Relaxed structures from a DFT study of Mn on Fe's site at the 1/2⟨111⟩ screw dislocation in Fe (Im-3m)

They can include metastable forms and reference structures, such as a clean host or a free molecule. Learned potentials proposed many of the starting structures, and made any amorphous part.

The defect in the dipole's cell (Fe404Mn, net moment 919.5 μB), relaxed in RPBE with the first 222 atoms held:
405
Lattice="17.6012 -18.291 1.1845 17.6012 18.291 -1.1845 0 0 7.4357" pbc="T T T"
Fe 18.175 15.226 -0.95
Fe 13.5 7.113 -0.365
Fe 24.058 9.144 -0.445
Fe 13.5 11.173 -0.357
Fe 20.51 7.128 -0.298
Fe 16.994 9.142 -0.29
Fe 20.509 11.158 -0.287
Fe 20.508 3.084 -0.184
Fe 16.999 5.085 -0.235
Fe 16.999 13.2 -0.214
Fe 17.034 1.014 -0.053
Fe 20.507 15.203 -0.15
Fe 17.035 17.276 -0.006
Fe 26.432 1.082 0.217
Fe 8.832 3.096 0.226
Fe 26.433 5.116 0.225
Fe 4.082 -1.06 0.307
Fe 10.033 -3.1 0.448
Fe 32.308 -0.995 0.351
Fe 22.871 7.132 0.449
Fe 12.335 9.144 0.402
Fe 12.337 5.082 0.456
Fe 15.829 7.112 0.529
Fe 19.336 9.142 0.537
Fe 15.829 11.173 0.539
Fe 22.871 11.155 0.459
Fe 7.635 1 0.646
Fe 28.854 1.088 0.607
Fe 22.853 3.106 0.568
Fe 19.336 5.101 0.588
Fe 19.335 13.184 0.61
Fe 27.606 -5.108 0.683
Fe 15.845 3.043 0.66
Fe 15.845 15.245 0.694
Fe 6.449 -5.12 0.797
Fe 12.371 0.982 0.752
Fe 19.359 1.037 0.76
Fe 31.115 -3.038 0.999
Fe 6.41 -1.088 1.049
Fe 27.629 -0.999 1.012
Fe 25.244 7.131 1.139
Fe 25.231 3.1 1.208
Fe 11.17 7.123 1.181
Fe 11.17 11.165 1.188
Fe 11.175 3.049 1.299
Fe 14.663 9.142 1.315
Fe 21.691 9.143 1.312
Fe 8.831 -5.116 1.43
Fe 26.432 -3.096 1.431
Fe 8.832 -1.082 1.44
Fe 14.667 5.076 1.375
Fe 21.683 5.117 1.364
Fe 18.164 7.119 1.379
Fe 18.164 11.166 1.39
Fe 14.668 13.21 1.395
Fe 21.682 13.169 1.386
Fe 18.175 3.062 1.495
Fe 18.175 15.226 1.529
Fe 14.706 0.994 1.598
Fe 21.685 1.059 1.555
Fe 29.938 -5.086 1.658
Fe 27.635 3.101 1.712
Fe 5.251 -3.109 1.784
Fe 11.251 -1.086 1.834
Fe 25.239 -0.997 1.869
Fe 1.757 -1.038 1.991
Fe 29.975 -0.982 1.985
Fe 10.005 5.107 1.962
Fe 24.058 9.144 2.033
Fe 24.051 5.118 2.071
Fe 13.5 7.113 2.113
Fe 13.5 11.173 2.122
Fe 16.999 5.085 2.244
Fe 20.51 7.128 2.181
Fe 16.994 9.142 2.188
Fe 20.509 11.158 2.192
Fe 7.643 -7.132 2.333
Fe 10.025 0.998 2.265
Fe 24.014 1.086 2.3
Fe 13.513 3.035 2.261
Fe 20.508 3.084 2.294
Fe 16.999 13.2 2.265
Fe 20.507 15.203 2.328
Fe 7.629 -3.101 2.423
Fe 17.034 1.014 2.425
Fe 28.777 -3.052 2.51
Fe 17.035 17.276 2.473
Fe 26.433 1.082 2.696
Fe 8.832 3.096 2.705
Fe 26.433 5.116 2.704
Fe 4.082 -1.06 2.785
Fe 32.308 -0.995 2.83
Fe 10.033 -3.1 2.927
Fe 12.337 5.082 2.934
Fe 22.871 7.132 2.927
Fe 12.335 9.143 2.881
Fe 22.871 11.155 2.938
Fe 22.853 3.106 3.046
Fe 15.829 7.112 3.008
Fe 19.336 9.142 3.016
Fe 15.829 11.173 3.018
Fe 7.635 1 3.124
Fe 28.854 1.088 3.085
Fe 15.845 3.043 3.138
Fe 19.336 5.101 3.067
Fe 19.335 13.184 3.089
Fe 27.606 -5.108 3.161
Fe 12.371 0.982 3.231
Fe 19.359 1.037 3.239
Fe 15.845 15.245 3.172
Fe 6.449 -5.12 3.276
Fe 31.115 -3.038 3.477
Fe 6.41 -1.088 3.527
Fe 27.629 -1 3.49
Fe 25.244 7.131 3.617
Fe 25.231 3.1 3.686
Fe 11.17 7.123 3.659
Fe 11.17 11.165 3.667
Fe 11.175 3.049 3.777
Fe 21.683 5.117 3.843
Fe 14.663 9.142 3.793
Fe 21.691 9.143 3.791
Fe 8.831 -5.116 3.909
Fe 26.432 -3.096 3.909
Fe 8.831 -1.082 3.919
Fe 14.667 5.076 3.853
Fe 18.164 7.119 3.858
Fe 18.164 11.166 3.868
Fe 14.668 13.21 3.874
Fe 21.682 13.169 3.865
Fe 21.686 1.059 4.034
Fe 18.175 3.062 3.973
Fe 18.175 15.226 4.007
Fe 29.938 -5.086 4.137
Fe 14.706 0.994 4.076
Fe 27.635 3.101 4.191
Fe 5.251 -3.109 4.263
Fe 11.251 -1.086 4.313
Fe 25.239 -0.998 4.348
Fe 10.005 5.107 4.44
Fe 1.757 -1.038 4.47
Fe 29.975 -0.982 4.463
Fe 24.051 5.118 4.549
Fe 24.058 9.144 4.512
Fe 13.5 7.113 4.592
Fe 13.5 11.173 4.6
Fe 10.025 0.998 4.744
Fe 13.513 3.035 4.74
Fe 16.999 5.085 4.722
Fe 20.51 7.128 4.66
Fe 16.994 9.142 4.667
Fe 20.509 11.158 4.67
Fe 16.999 13.2 4.744
Fe 7.643 -7.132 4.812
Fe 24.013 1.085 4.779
Fe 20.508 3.084 4.773
Fe 20.507 15.203 4.807
Fe 7.629 -3.101 4.901
Fe 17.034 1.014 4.904
Fe 28.777 -3.052 4.988
Fe 17.035 17.276 4.952
Fe 26.432 1.082 5.174
Fe 8.832 3.096 5.183
Fe 26.433 5.116 5.183
Fe 4.082 -1.06 5.263
Fe 32.308 -0.995 5.308
Fe 10.033 -3.1 5.405
Fe 12.337 5.082 5.413
Fe 22.871 7.132 5.406
Fe 12.335 9.144 5.36
Fe 22.871 11.155 5.416
Fe 22.853 3.106 5.525
Fe 19.336 5.101 5.546
Fe 15.829 7.112 5.486
Fe 19.336 9.142 5.494
Fe 15.829 11.173 5.496
Fe 27.606 -5.108 5.639
Fe 7.635 1 5.603
Fe 28.854 1.088 5.564
Fe 15.845 3.043 5.617
Fe 19.335 13.184 5.568
Fe 12.371 0.982 5.71
Fe 19.359 1.037 5.717
Fe 15.845 15.244 5.651
Fe 6.449 -5.12 5.755
Fe 31.115 -3.038 5.956
Fe 6.41 -1.088 6.005
Fe 27.629 -1 5.968
Fe 11.17 7.123 6.138
Fe 25.244 7.131 6.096
Fe 11.17 11.165 6.146
Fe 25.231 3.1 6.165
Fe 11.175 3.049 6.256
Fe 14.667 5.076 6.332
Fe 21.683 5.117 6.322
Fe 18.164 7.119 6.337
Fe 14.663 9.142 6.272
Fe 21.691 9.143 6.27
Fe 18.164 11.166 6.347
Fe 21.682 13.169 6.343
Fe 8.831 -5.116 6.387
Fe 26.432 -3.095 6.388
Fe 8.831 -1.082 6.398
Fe 14.668 13.21 6.353
Fe 21.685 1.059 6.513
Fe 18.175 3.062 6.452
Fe 29.938 -5.086 6.615
Fe 14.706 0.994 6.555
Fe 5.251 -3.109 6.742
Fe 27.635 3.101 6.669
Fe 11.251 -1.086 6.792
Fe 25.239 -0.997 6.826
Fe 1.757 -1.038 6.949
Fe 29.975 -0.982 6.942
Fe 10.005 5.107 6.919
Fe 24.051 5.118 7.028
Fe 10.025 0.998 7.223
Fe 13.513 3.035 7.219
Fe 7.643 -7.132 7.291
Fe 24.013 1.086 7.258
Fe 7.629 -3.101 7.38
Fe 28.777 -3.052 7.467
Fe 10.002 9.145 -0.532
Fe 30.013 3.108 -0.129
Fe 5.329 5.084 -0.002
Fe 13.578 -1.057 0.102
Fe 8.833 7.13 0.233
Fe 24.091 -3.047 0.357
Fe 10.018 -7.13 0.517
Fe 24.096 -7.122 0.476
Fe 4.15 3.036 0.656
Fe 15.904 -1.036 0.896
Fe 22.894 -0.98 0.903
Fe 28.814 5.12 0.858
Fe 15.93 -13.182 1.045
Fe 19.42 -3.037 0.994
Fe 7.659 5.108 0.974
Fe 19.444 -11.189 1.109
Fe 15.916 -9.142 1.11
Fe 19.445 -7.094 1.119
Fe 15.93 -5.103 1.067
Fe 12.41 -3.105 1.088
Fe 12.389 -11.157 1.195
Fe 12.389 -7.13 1.206
Fe 22.931 -5.078 1.2
Fe 22.927 -9.143 1.253
Fe 2.957 0.994 1.304
Fe 31.182 1.059 1.349
Fe 8.83 -9.145 1.42
Fe 26.434 -7.13 1.425
Fe 6.488 3.051 1.625
Fe 18.23 -17.277 1.66
Fe 18.229 -1.012 1.708
Fe 14.756 -15.205 1.806
Fe 14.754 -3.082 1.84
Fe 27.62 7.132 1.801
Fe 18.265 -13.202 1.868
Fe 14.754 -11.158 1.941
Mn 18.276 -9.142 1.944
Fe 18.266 -5.082 1.89
Fe 21.753 -3.032 1.872
Fe 10.003 9.145 1.947
Fe 21.765 -11.173 2.013
Fe 14.754 -7.127 1.952
Fe 21.766 -7.111 2.021
Fe 11.204 -9.144 2.1
Fe 11.212 -5.117 2.064
Fe 5.29 0.981 2.149
Fe 33.507 1.037 2.143
Fe 25.266 -9.144 2.191
Fe 25.261 -5.106 2.174
Fe 30.012 3.108 2.35
Fe 20.559 -0.992 2.536
Fe 5.327 5.085 2.476
Fe 17.088 -15.23 2.605
Fe 17.088 -3.057 2.639
Fe 13.578 -1.057 2.58
Fe 13.579 -13.172 2.748
Fe 20.596 -13.208 2.739
Fe 17.093 -11.179 2.749
Fe 8.834 7.13 2.712
Fe 13.576 -9.143 2.82
Fe 20.619 -9.141 2.827
Fe 17.093 -7.105 2.759
Fe 13.577 -5.114 2.77
Fe 20.597 -5.077 2.759
Fe 24.09 -3.047 2.835
Fe 24.098 -11.167 2.947
Fe 10.019 -7.131 2.995
Fe 24.099 -7.121 2.955
Fe 4.15 3.036 3.134
Fe 28.814 5.12 3.337
Fe 19.419 -15.246 3.439
Fe 15.904 -1.035 3.375
Fe 22.894 -0.98 3.381
Fe 15.924 -13.193 3.526
Fe 15.924 -5.092 3.548
Fe 19.42 -3.041 3.473
Fe 7.659 5.108 3.453
Fe 19.434 -11.169 3.588
Fe 15.935 -9.142 3.589
Fe 19.434 -7.115 3.597
Fe 12.409 -3.105 3.567
Fe 12.392 -11.156 3.674
Fe 22.94 -9.143 3.736
Fe 12.392 -7.131 3.684
Fe 22.929 -5.08 3.678
Fe 2.957 0.994 3.782
Fe 31.181 1.058 3.828
Fe 8.83 -9.145 3.898
Fe 26.435 -7.129 3.904
Fe 18.23 -17.277 4.139
Fe 6.488 3.051 4.103
Fe 18.23 -1.012 4.187
Fe 14.753 -15.209 4.286
Fe 18.267 -13.198 4.346
Fe 14.752 -3.078 4.32
Fe 21.753 -3.032 4.35
Fe 27.62 7.132 4.279
Fe 14.757 -11.155 4.418
Fe 18.272 -9.141 4.433
Fe 14.756 -7.13 4.429
Fe 18.267 -5.087 4.368
Fe 10.004 9.145 4.426
Fe 21.762 -11.173 4.489
Fe 21.762 -7.111 4.498
Fe 11.212 -5.118 4.542
Fe 11.204 -9.144 4.578
Fe 5.291 0.98 4.627
Fe 33.507 1.037 4.622
Fe 25.27 -9.144 4.671
Fe 25.26 -5.106 4.652
Fe 30.013 3.108 4.828
Fe 20.559 -0.992 5.015
Fe 5.328 5.085 4.955
Fe 17.088 -15.228 5.084
Fe 17.088 -3.059 5.118
Fe 13.577 -1.056 5.059
Fe 13.581 -13.17 5.226
Fe 20.598 -13.212 5.214
Fe 17.101 -11.166 5.225
Fe 17.101 -7.117 5.235
Fe 13.58 -5.116 5.248
Fe 20.599 -5.072 5.234
Fe 8.833 7.13 5.191
Fe 13.571 -9.143 5.296
Fe 20.604 -9.142 5.303
Fe 24.09 -3.047 5.314
Fe 24.097 -11.165 5.426
Fe 24.097 -7.122 5.434
Fe 10.018 -7.131 5.474
Fe 4.152 3.033 5.611
Fe 28.815 5.12 5.815
Fe 19.419 -15.247 5.918
Fe 15.904 -1.035 5.853
Fe 22.894 -0.979 5.859
Fe 7.659 5.109 5.931
Fe 15.928 -13.187 6.005
Fe 15.927 -5.098 6.027
Fe 12.41 -3.105 6.046
Fe 19.42 -3.04 5.952
Fe 19.436 -11.174 6.069
Fe 15.929 -9.142 6.07
Fe 19.437 -7.11 6.079
Fe 12.392 -11.156 6.152
Fe 22.933 -9.143 6.214
Fe 12.391 -7.131 6.163
Fe 22.93 -5.079 6.156
Fe 2.957 0.993 6.261
Fe 31.182 1.06 6.307
Fe 8.829 -9.145 6.376
Fe 26.434 -7.129 6.382
Fe 18.23 -17.277 6.617
Fe 6.488 3.051 6.582
Fe 18.229 -1.012 6.665
Fe 14.756 -15.205 6.763
Fe 18.264 -13.198 6.827
Fe 18.264 -5.086 6.849
Fe 14.754 -3.082 6.798
Fe 21.755 -3.028 6.827
Fe 27.619 7.132 6.758
Fe 14.758 -11.158 6.899
Fe 18.272 -9.142 6.891
Fe 14.758 -7.127 6.91
Fe 21.763 -11.17 6.971
Fe 21.763 -7.114 6.979
Fe 11.212 -5.117 7.021
Fe 11.199 -9.144 7.056
Fe 25.266 -9.144 7.149
Fe 25.261 -5.106 7.131
Fe 5.29 0.981 7.106
Fe 33.507 1.037 7.1
Fe 20.559 -0.992 7.493
Fe 17.089 -15.227 7.562
Fe 17.088 -3.059 7.597
Fe 13.581 -13.17 7.705
Fe 20.602 -13.219 7.692
Fe 17.104 -11.162 7.706
Fe 17.104 -7.121 7.717
Fe 13.58 -5.116 7.727
Fe 20.603 -5.066 7.712
Fe 13.564 -9.143 7.775
Fe 20.596 -9.142 7.784
Fe 24.096 -11.165 7.904
Fe 19.42 -15.249 8.396

The host after the guest has left (Fe405, net moment 922.7 μB), relaxed in RPBE with the first 222 atoms held:
405
Lattice="17.6012 -18.291 1.1845 17.6012 18.291 -1.1845 0 0 7.4357" pbc="T T T"
Fe 10.001 9.145 -0.533
Fe 13.5 7.113 -0.365
Fe 20.51 7.128 -0.298
Fe 16.994 9.142 -0.29
Fe 20.509 11.158 -0.287
Fe 16.999 5.085 -0.235
Fe 17.034 1.014 -0.053
Fe 20.507 15.203 -0.15
Fe 5.326 5.087 -0.002
Fe 13.578 -1.058 0.101
Fe 8.832 3.096 0.226
Fe 8.832 7.13 0.232
Fe 4.082 -1.06 0.307
Fe 10.033 -3.1 0.448
Fe 12.335 9.144 0.402
Fe 10.02 -7.131 0.517
Fe 12.337 5.082 0.456
Fe 15.829 7.112 0.529
Fe 19.336 9.142 0.537
Fe 22.871 11.155 0.459
Fe 7.635 1 0.646
Fe 19.336 5.101 0.588
Fe 19.335 13.184 0.61
Fe 4.149 3.038 0.658
Fe 15.845 3.043 0.66
Fe 6.449 -5.12 0.797
Fe 12.371 0.982 0.752
Fe 15.905 -1.037 0.896
Fe 19.419 -3.043 0.995
Fe 6.41 -1.088 1.049
Fe 7.658 5.109 0.974
Fe 19.435 -11.172 1.117
Fe 19.435 -7.112 1.126
Fe 15.928 -5.101 1.067
Fe 12.411 -3.106 1.088
Fe 12.393 -7.132 1.207
Fe 11.17 7.123 1.181
Fe 22.929 -9.143 1.254
Fe 11.175 3.049 1.299
Fe 14.663 9.142 1.315
Fe 21.691 9.143 1.312
Fe 8.831 -5.116 1.43
Fe 8.832 -1.082 1.44
Fe 14.667 5.076 1.375
Fe 18.164 7.119 1.379
Fe 18.164 11.166 1.39
Fe 21.682 13.169 1.386
Fe 18.175 3.062 1.495
Fe 14.706 0.994 1.598
Fe 6.487 3.052 1.626
Fe 18.229 -1.014 1.708
Fe 5.251 -3.109 1.784
Fe 14.756 -3.084 1.84
Fe 11.251 -1.086 1.834
Fe 18.27 -9.142 1.946
Fe 18.265 -5.085 1.89
Fe 10.001 9.145 1.945
Fe 21.764 -11.173 2.012
Fe 14.754 -7.127 1.953
Fe 21.764 -7.112 2.022
Fe 10.005 5.107 1.962
Fe 11.213 -5.118 2.063
Fe 13.5 7.113 2.113
Fe 25.263 -9.144 2.189
Fe 5.29 0.982 2.15
Fe 16.999 5.085 2.244
Fe 20.51 7.128 2.181
Fe 16.994 9.142 2.188
Fe 20.509 11.158 2.192
Fe 7.643 -7.132 2.333
Fe 10.025 0.998 2.265
Fe 13.513 3.035 2.261
Fe 20.507 15.203 2.328
Fe 7.629 -3.101 2.423
Fe 17.034 1.014 2.425
Fe 5.326 5.086 2.477
Fe 17.088 -3.061 2.639
Fe 13.578 -1.058 2.58
Fe 20.597 -13.209 2.74
Fe 8.832 3.096 2.705
Fe 8.832 7.13 2.711
Fe 20.601 -9.142 2.82
Fe 17.1 -7.119 2.755
Fe 13.581 -5.117 2.77
Fe 20.597 -5.076 2.76
Fe 4.082 -1.06 2.785
Fe 24.094 -11.165 2.946
Fe 10.033 -3.1 2.927
Fe 12.337 5.082 2.934
Fe 12.335 9.143 2.881
Fe 22.871 11.155 2.938
Fe 10.02 -7.131 2.995
Fe 15.829 7.112 3.008
Fe 19.336 9.142 3.016
Fe 7.635 1 3.124
Fe 4.149 3.038 3.136
Fe 15.845 3.043 3.138
Fe 19.336 5.101 3.067
Fe 19.335 13.184 3.089
Fe 12.371 0.982 3.231
Fe 6.449 -5.12 3.276
Fe 15.905 -1.037 3.375
Fe 15.928 -5.101 3.546
Fe 19.419 -3.043 3.475
Fe 6.41 -1.088 3.527
Fe 7.658 5.109 3.453
Fe 19.435 -11.172 3.595
Fe 19.435 -7.112 3.605
Fe 12.411 -3.106 3.567
Fe 22.929 -9.143 3.732
Fe 12.393 -7.132 3.685
Fe 11.17 7.123 3.659
Fe 11.175 3.049 3.777
Fe 14.663 9.142 3.793
Fe 21.691 9.143 3.791
Fe 8.831 -5.116 3.909
Fe 8.831 -1.082 3.919
Fe 14.667 5.076 3.853
Fe 18.164 7.119 3.858
Fe 18.164 11.166 3.868
Fe 21.682 13.169 3.865
Fe 18.175 3.062 3.973
Fe 14.706 0.994 4.076
Fe 6.487 3.052 4.104
Fe 18.229 -1.014 4.188
Fe 5.251 -3.109 4.263
Fe 14.755 -3.084 4.319
Fe 11.251 -1.086 4.313
Fe 18.27 -9.142 4.425
Fe 14.754 -7.127 4.431
Fe 18.265 -5.085 4.37
Fe 10.005 5.107 4.44
Fe 10.001 9.145 4.424
Fe 21.764 -11.173 4.492
Fe 21.764 -7.112 4.5
Fe 11.213 -5.118 4.542
Fe 5.29 0.982 4.629
Fe 13.5 7.113 4.592
Fe 25.263 -9.144 4.668
Fe 10.025 0.998 4.744
Fe 13.513 3.035 4.74
Fe 16.999 5.085 4.722
Fe 20.51 7.128 4.66
Fe 16.994 9.142 4.667
Fe 20.509 11.158 4.67
Fe 7.643 -7.132 4.812
Fe 20.507 15.203 4.807
Fe 7.629 -3.101 4.901
Fe 17.034 1.014 4.904
Fe 5.326 5.087 4.956
Fe 17.088 -3.061 5.119
Fe 13.578 -1.058 5.058
Fe 20.597 -13.209 5.218
Fe 17.1 -7.119 5.234
Fe 13.581 -5.117 5.249
Fe 20.597 -5.076 5.237
Fe 8.832 3.096 5.183
Fe 8.832 7.13 5.19
Fe 20.601 -9.142 5.298
Fe 4.082 -1.06 5.263
Fe 24.094 -11.165 5.425
Fe 10.033 -3.1 5.405
Fe 12.337 5.082 5.413
Fe 12.335 9.144 5.36
Fe 22.871 11.155 5.416
Fe 10.02 -7.131 5.474
Fe 19.336 5.101 5.546
Fe 15.829 7.112 5.486
Fe 19.336 9.142 5.494
Fe 7.635 1 5.603
Fe 4.149 3.038 5.614
Fe 15.845 3.043 5.617
Fe 19.335 13.184 5.568
Fe 12.371 0.982 5.71
Fe 6.449 -5.12 5.755
Fe 15.905 -1.037 5.853
Fe 7.658 5.109 5.932
Fe 15.928 -5.101 6.024
Fe 12.411 -3.106 6.045
Fe 19.419 -3.043 5.954
Fe 6.41 -1.088 6.005
Fe 19.435 -11.172 6.074
Fe 19.435 -7.112 6.084
Fe 11.17 7.123 6.138
Fe 22.929 -9.143 6.211
Fe 12.393 -7.132 6.164
Fe 11.175 3.049 6.256
Fe 14.667 5.076 6.332
Fe 18.164 7.119 6.337
Fe 14.663 9.142 6.272
Fe 21.691 9.143 6.27
Fe 18.164 11.166 6.347
Fe 21.682 13.169 6.343
Fe 8.831 -5.116 6.387
Fe 8.831 -1.082 6.398
Fe 18.175 3.062 6.452
Fe 14.706 0.994 6.555
Fe 6.487 3.052 6.583
Fe 5.251 -3.109 6.742
Fe 18.229 -1.014 6.666
Fe 18.265 -5.085 6.848
Fe 14.755 -3.084 6.796
Fe 11.251 -1.086 6.792
Fe 18.27 -9.142 6.903
Fe 14.754 -7.127 6.91
Fe 10.005 5.107 6.919
Fe 21.764 -11.173 6.969
Fe 21.764 -7.112 6.978
Fe 11.213 -5.118 7.021
Fe 25.263 -9.144 7.146
Fe 5.29 0.982 7.108
Fe 10.025 0.998 7.223
Fe 13.513 3.035 7.219
Fe 7.643 -7.132 7.291
Fe 7.629 -3.101 7.38
Fe 17.088 -3.061 7.596
Fe 20.597 -13.209 7.696
Fe 17.1 -7.119 7.711
Fe 13.581 -5.117 7.726
Fe 20.597 -5.076 7.716
Fe 20.601 -9.142 7.776
Fe 24.094 -11.165 7.903
Fe 18.172 15.222 -0.983
Fe 24.055 9.148 -0.427
Fe 13.5 11.166 -0.384
Fe 24.026 5.128 -0.321
Fe 20.509 3.076 -0.151
Fe 30.027 3.104 -0.197
Fe 16.999 13.195 -0.245
Fe 17.022 17.267 -0.071
Fe 24.046 1.049 0.021
Fe 20.565 -1 0.097
Fe 32.289 -1.017 0.218
Fe 28.802 1.023 0.211
Fe 26.409 5.116 0.332
Fe 24.085 -3.054 0.367
Fe 24.094 -7.119 0.467
Fe 22.861 7.138 0.481
Fe 15.831 11.168 0.521
Fe 27.597 -5.11 0.631
Fe 27.598 -1.076 0.62
Fe 15.839 15.232 0.616
Fe 22.844 3.09 0.657
Fe 19.368 1.032 0.786
Fe 31.107 -3.065 0.87
Fe 28.811 5.114 0.871
Fe 15.935 -13.186 1.023
Fe 22.903 -1 1.002
Fe 26.398 1.025 1.01
Fe 15.93 -9.141 1.115
Fe 12.394 -11.158 1.199
Fe 22.925 -5.083 1.201
Fe 31.152 1.037 1.198
Fe 25.232 7.135 1.189
Fe 11.166 11.163 1.165
Fe 2.952 0.993 1.292
Fe 14.668 13.196 1.336
Fe 8.829 -9.146 1.44
Fe 26.429 -7.126 1.408
Fe 26.421 -3.085 1.362
Fe 25.181 3.111 1.41
Fe 21.675 5.114 1.398
Fe 18.172 15.222 1.496
Fe 18.221 -17.281 1.623
Fe 29.937 -5.106 1.585
Fe 21.705 1.044 1.636
Fe 14.759 -15.213 1.75
Fe 29.947 -1.031 1.716
Fe 27.606 3.096 1.839
Fe 27.615 7.13 1.835
Fe 18.267 -13.202 1.858
Fe 14.759 -11.156 1.931
Fe 21.751 -3.039 1.898
Fe 1.752 -1.041 1.966
Fe 25.248 -1.023 1.994
Fe 11.205 -9.146 2.109
Fe 33.489 1.026 2.062
Fe 24.055 9.148 2.051
Fe 13.5 11.166 2.095
Fe 25.256 -5.1 2.15
Fe 24.026 5.129 2.157
Fe 16.999 13.195 2.234
Fe 20.509 3.076 2.327
Fe 30.027 3.104 2.281
Fe 28.772 -3.088 2.363
Fe 17.022 17.267 2.408
Fe 24.046 1.049 2.499
Fe 17.089 -15.231 2.572
Fe 20.565 -1 2.575
Fe 13.588 -13.168 2.724
Fe 17.103 -11.165 2.737
Fe 32.289 -1.017 2.697
Fe 28.801 1.023 2.69
Fe 13.574 -9.143 2.82
Fe 24.085 -3.054 2.845
Fe 26.409 5.116 2.811
Fe 24.094 -7.119 2.946
Fe 22.861 7.138 2.959
Fe 15.83 11.168 2.999
Fe 27.597 -5.11 3.109
Fe 27.598 -1.076 3.099
Fe 22.844 3.09 3.136
Fe 15.839 15.232 3.095
Fe 31.107 -3.065 3.349
Fe 19.368 1.032 3.264
Fe 28.811 5.114 3.349
Fe 19.418 -15.247 3.426
Fe 15.935 -13.186 3.502
Fe 22.903 -1 3.481
Fe 26.398 1.025 3.489
Fe 15.93 -9.141 3.594
Fe 11.166 11.163 3.643
Fe 12.394 -11.158 3.677
Fe 22.925 -5.083 3.679
Fe 31.152 1.037 3.676
Fe 25.232 7.135 3.668
Fe 26.421 -3.085 3.84
Fe 2.952 0.994 3.77
Fe 14.668 13.196 3.814
Fe 8.829 -9.146 3.918
Fe 26.429 -7.126 3.887
Fe 25.181 3.111 3.889
Fe 21.675 5.114 3.877
Fe 18.172 15.222 3.974
Fe 18.221 -17.281 4.101
Fe 29.937 -5.106 4.064
Fe 21.705 1.044 4.115
Fe 14.759 -15.213 4.228
Fe 29.947 -1.031 4.194
Fe 18.267 -13.202 4.337
Fe 27.606 3.096 4.317
Fe 27.615 7.13 4.314
Fe 14.76 -11.156 4.41
Fe 21.751 -3.039 4.377
Fe 1.752 -1.041 4.445
Fe 25.248 -1.023 4.473
Fe 33.489 1.026 4.54
Fe 24.055 9.148 4.53
Fe 11.205 -9.146 4.588
Fe 25.256 -5.1 4.629
Fe 24.026 5.128 4.636
Fe 13.5 11.166 4.573
Fe 16.999 13.195 4.713
Fe 28.772 -3.088 4.842
Fe 20.509 3.076 4.806
Fe 30.027 3.105 4.76
Fe 17.023 17.267 4.886
Fe 24.046 1.049 4.978
Fe 17.089 -15.231 5.051
Fe 20.565 -1 5.054
Fe 13.589 -13.168 5.202
Fe 17.103 -11.165 5.215
Fe 32.289 -1.017 5.176
Fe 28.802 1.023 5.169
Fe 13.574 -9.143 5.299
Fe 24.085 -3.054 5.324
Fe 26.409 5.116 5.289
Fe 24.094 -7.119 5.424
Fe 22.861 7.138 5.438
Fe 15.831 11.168 5.478
Fe 27.597 -5.11 5.588
Fe 27.598 -1.076 5.577
Fe 22.844 3.09 5.614
Fe 15.839 15.232 5.573
Fe 19.368 1.032 5.743
Fe 31.107 -3.065 5.827
Fe 28.811 5.114 5.828
Fe 19.418 -15.247 5.904
Fe 15.935 -13.186 5.98
Fe 22.903 -1 5.959
Fe 26.398 1.025 5.967
Fe 15.93 -9.141 6.072
Fe 25.232 7.135 6.146
Fe 11.166 11.164 6.122
Fe 12.394 -11.158 6.156
Fe 22.925 -5.083 6.158
Fe 2.952 0.994 6.249
Fe 31.152 1.037 6.155
Fe 26.421 -3.085 6.319
Fe 14.668 13.196 6.293
Fe 8.829 -9.146 6.397
Fe 26.429 -7.126 6.365
Fe 25.181 3.111 6.367
Fe 21.675 5.113 6.355
Fe 29.937 -5.106 6.542
Fe 18.221 -17.281 6.58
Fe 21.705 1.044 6.593
Fe 14.759 -15.213 6.707
Fe 29.947 -1.031 6.673
Fe 18.267 -13.202 6.815
Fe 27.606 3.096 6.796
Fe 27.615 7.13 6.793
Fe 14.76 -11.156 6.888
Fe 21.752 -3.039 6.855
Fe 1.752 -1.041 6.924
Fe 25.248 -1.023 6.951
Fe 33.489 1.026 7.019
Fe 11.205 -9.146 7.066
Fe 25.256 -5.1 7.107
Fe 28.772 -3.088 7.321
Fe 17.089 -15.231 7.529
Fe 13.588 -13.168 7.681
Fe 17.103 -11.165 7.694
Fe 13.574 -9.143 7.777
Fe 19.418 -15.247 8.383
